Relaxed crystal structures

Ag3Ni2O6 (C2/m), relaxed in r2SCAN:
{"group": "C2/m", "cell": {"a": 4.95, "b": 8.517, "c": 6.275, "beta": 104.9}, "sites": [["Ag", "2d", 0, 0.5, 0.5], ["Ag", "4h", 0, 0.17, 0.5], ["Ni", "4g", 0, 0.3326, 0], ["O", "4i", 0.4211, 0, 0.1647], ["O", "8j", 0.3696, 0.318, 0.1637]]}

Ni2Hf3Si2O4 (I4/mmm), relaxed in r2SCAN:
{"group": "I4/mmm", "cell": {"a": 3.64, "c": 20.325}, "sites": [["Ni", "4d", 0, 0.5, 0.25], ["Hf", "2a", 0, 0, 0], ["Hf", "4e", 0, 0, 0.3786], ["Si", "4e", 0, 0, 0.1875], ["O", "8g", 0, 0.5, 0.0612]]}

Be4NiO3 (P-4m2), relaxed in r2SCAN:
{"group": "P-4m2", "cell": {"a": 2.636, "c": 34.095}, "sites": [["Be", "1a", 0, 0, 0], ["Be", "2f", 0.5, 0.5, 0.0565], ["Be", "2e", 0, 0, 0.113], ["Be", "2f", 0.5, 0.5, 0.1695], ["Be", "2e", 0, 0, 0.226], ["Be", "2f", 0.5, 0.5, 0.2825], ["Be", "2e", 0, 0, 0.3409], ["Be", "2e", 0, 0, 0.4229], ["Be", "1d", 0, 0, 0.5], ["Ni", "2f", 0.5, 0.5, 0.3868], ["Ni", "2f", 0.5, 0.5, 0.4624], ["O", "2g", 0, 0.5, 0.0283], ["O", "2g", 0, 0.5, 0.9152], ["O", "2g", 0, 0.5, 0.1413], ["O", "2g", 0, 0.5, 0.8022], ["O", "2g", 0, 0.5, 0.2543], ["O", "2g", 0, 0.5, 0.6892]]}

Mg15Ni7Al8O15 (P4/mmm), relaxed in r2SCAN:
{"group": "P4/mmm", "cell": {"a": 2.957, "c": 52.738}, "sites": [["Mg", "1a", 0, 0, 0], ["O", "1c", 0.5, 0.5, 0], ["Mg", "2h", 0.5, 0.5, 0.04], ["O", "2g", 0, 0, 0.04], ["Mg", "2g", 0, 0, 0.08], ["O", "2h", 0.5, 0.5, 0.08], ["Mg", "2h", 0.5, 0.5, 0.12], ["O", "2g", 0, 0, 0.12], ["Mg", "2g", 0, 0, 0.16], ["O", "2h", 0.5, 0.5, 0.16], ["Mg", "2h", 0.5, 0.5, 0.2], ["O", "2g", 0, 0, 0.2], ["Mg", "2g", 0, 0, 0.2399], ["O", "2h", 0.5, 0.5, 0.2401], ["Mg", "2h", 0.5, 0.5, 0.2807], ["O", "2g", 0, 0, 0.2797], ["Al", "2g", 0, 0, 0.3186], ["Ni", "2h", 0.5, 0.5, 0.3395], ["Al", "2g", 0, 0, 0.3693], ["Ni", "2h", 0.5, 0.5, 0.395], ["Al", "2g", 0, 0, 0.4214], ["Ni", "2h", 0.5, 0.5, 0.448], ["Al", "2g", 0, 0, 0.4738], ["Ni", "1d", 0.5, 0.5, 0.5]]}

Mg15Ni7Al8O15 (P4/mmm), relaxed in PBEsol:
{"group": "P4/mmm", "cell": {"a": 2.961, "c": 52.786}, "sites": [["Mg", "1a", 0, 0, 0], ["O", "1c", 0.5, 0.5, 0], ["Mg", "2h", 0.5, 0.5, 0.0401], ["O", "2g", 0, 0, 0.0401], ["Mg", "2g", 0, 0, 0.0802], ["O", "2h", 0.5, 0.5, 0.0802], ["Mg", "2h", 0.5, 0.5, 0.1202], ["O", "2g", 0, 0, 0.1202], ["Mg", "2g", 0, 0, 0.1603], ["O", "2h", 0.5, 0.5, 0.1603], ["Mg", "2h", 0.5, 0.5, 0.2004], ["O", "2g", 0, 0, 0.2004], ["Mg", "2g", 0, 0, 0.2404], ["O", "2h", 0.5, 0.5, 0.2406], ["Mg", "2h", 0.5, 0.5, 0.2812], ["O", "2g", 0, 0, 0.2803], ["Al", "2g", 0, 0, 0.3193], ["Ni", "2h", 0.5, 0.5, 0.3404], ["Al", "2g", 0, 0, 0.3699], ["Ni", "2h", 0.5, 0.5, 0.3954], ["Al", "2g", 0, 0, 0.4217], ["Ni", "2h", 0.5, 0.5, 0.4482], ["Al", "2g", 0, 0, 0.474], ["Ni", "1d", 0.5, 0.5, 0.5]]}

Mg17Ni8Ga9O17 (P4/mmm), relaxed in r2SCAN:
{"group": "P4/mmm", "cell": {"a": 2.961, "c": 60.104}, "sites": [["Mg", "1a", 0, 0, 0], ["O", "1c", 0.5, 0.5, 0], ["Mg", "2h", 0.5, 0.5, 0.0351], ["O", "2g", 0, 0, 0.0351], ["Mg", "2g", 0, 0, 0.0701], ["O", "2h", 0.5, 0.5, 0.0701], ["Mg", "2h", 0.5, 0.5, 0.1052], ["O", "2g", 0, 0, 0.1052], ["Mg", "2g", 0, 0, 0.1403], ["O", "2h", 0.5, 0.5, 0.1403], ["Mg", "2h", 0.5, 0.5, 0.1753], ["O", "2g", 0, 0, 0.1753], ["Mg", "2g", 0, 0, 0.2104], ["O", "2h", 0.5, 0.5, 0.2104], ["Mg", "2h", 0.5, 0.5, 0.2454], ["O", "2g", 0, 0, 0.2456], ["Mg", "2g", 0, 0, 0.2812], ["O", "2h", 0.5, 0.5, 0.2804], ["Ga", "2h", 0.5, 0.5, 0.318], ["Ni", "2g", 0, 0, 0.3365], ["Ga", "2h", 0.5, 0.5, 0.3626], ["Ni", "2g", 0, 0, 0.3852], ["Ga", "2h", 0.5, 0.5, 0.4084], ["Ni", "2g", 0, 0, 0.4315], ["Ga", "2h", 0.5, 0.5, 0.4542], ["Ni", "2g", 0, 0, 0.4772], ["Ga", "1d", 0.5, 0.5, 0.5]]}

Mg17Ni8Al8SiO17 (P4/mmm), relaxed in r2SCAN:
{"group": "P4/mmm", "cell": {"a": 2.953, "c": 59.581}, "sites": [["Mg", "1a", 0, 0, 0], ["O", "1c", 0.5, 0.5, 0], ["Mg", "2h", 0.5, 0.5, 0.0354], ["O", "2g", 0, 0, 0.0354], ["Mg", "2g", 0, 0, 0.0709], ["O", "2h", 0.5, 0.5, 0.0709], ["Mg", "2h", 0.5, 0.5, 0.1063], ["O", "2g", 0, 0, 0.1063], ["Mg", "2g", 0, 0, 0.1417], ["O", "2h", 0.5, 0.5, 0.1417], ["Mg", "2h", 0.5, 0.5, 0.1771], ["O", "2g", 0, 0, 0.1771], ["Mg", "2g", 0, 0, 0.2126], ["O", "2h", 0.5, 0.5, 0.2126], ["Mg", "2h", 0.5, 0.5, 0.2479], ["O", "2g", 0, 0, 0.2481], ["Mg", "2g", 0, 0, 0.284], ["O", "2h", 0.5, 0.5, 0.2832], ["Al", "2h", 0.5, 0.5, 0.3177], ["Ni", "2g", 0, 0, 0.3363], ["Al", "2h", 0.5, 0.5, 0.3625], ["Ni", "2g", 0, 0, 0.3851], ["Al", "2h", 0.5, 0.5, 0.4086], ["Ni", "2g", 0, 0, 0.4323], ["Al", "2h", 0.5, 0.5, 0.4548], ["Ni", "2g", 0, 0, 0.4791], ["Si", "1d", 0.5, 0.5, 0.5]]}
